Relaxed structures from a DFT study of gaseous SbH2(OMe); name: dihydrido(methoxo)antimony

They can include metastable forms and fragments. An ion may have rearranged or come apart. Learned potentials proposed many of the starting structures.

The neutral form of SbH2(OMe) (1 C, 5 H, 1 O and 1 Sb atoms, singlet), relaxed in ωB97X-D3(BJ):
8
pbc="F F F"
Sb 0.453 1.249 1.358
H 1.658 0.03 1.355
H -0.673 0.141 2.025
C -0.294 -0.336 -0.959
O -0.091 0.986 -0.5
H -1.087 -0.842 -0.393
H -0.588 -0.29 -2.011
H 0.622 -0.936 -0.876

The cation of SbH2(OMe) (1 C, 5 H, 1 O and 1 Sb atoms, charge +1, doublet), relaxed in ωB97X-D3(BJ):
8
pbc="F F F"
Sb 0.447 1.023 1.312
H 1.677 -0.111 1.549
H -0.556 1.04 2.66
C -0.275 -0.421 -1.169
O -0.712 0.223 0.05
H -1.025 -1.182 -1.383
H -0.26 0.315 -1.973
H 0.706 -0.887 -1.046

The anion of SbH2(OMe) (1 C, 5 H, 1 O and 1 Sb atoms, charge -1, doublet), relaxed in ωB97X-D3(BJ):
8
pbc="F F F"
Sb 0.519 1.224 1.595
H 1.658 -0.005 1.196
H -0.768 0.119 1.895
C -0.284 -0.291 -0.943
O -0.101 1.01 -0.515
H -1.065 -0.829 -0.367
H -0.592 -0.32 -2.004
H 0.635 -0.907 -0.857

The neutral form of SbH(OMe) (1 C, 4 H, 1 O and 1 Sb atoms, doublet), relaxed in ωB97X-D3(BJ):
7
pbc="F F F"
Sb 0.687 -1.71 -1.14
H 1.23 -1.66 0.487
C -0.38 0.697 0.18
O -0.345 -0.055 -1.017
H -0.777 0.108 1.015
H 0.617 1.061 0.456
H -1.032 1.559 0.019

The cation of SbH(OMe) (1 C, 4 H, 1 O and 1 Sb atoms, charge +1, singlet), relaxed in ωB97X-D3(BJ):
7
pbc="F F F"
Sb 0.936 -1.935 -0.341
H 1.828 -0.993 0.778
C -0.553 0.66 -0.049
O -0.391 -0.659 -0.622
H -1.507 0.666 0.476
H 0.267 0.893 0.634
H -0.58 1.367 -0.877

The anion of SbH(OMe) (1 C, 4 H, 1 O and 1 Sb atoms, charge -1, singlet), relaxed in ωB97X-D3(BJ):
7
pbc="F F F"
Sb 1.202 -1.478 -0.943
H 0.774 -2.213 0.568
C -0.39 0.762 0.102
O -0.395 -0.196 -0.906
H -0.494 0.314 1.107
H 0.54 1.357 0.116
H -1.238 1.453 -0.044
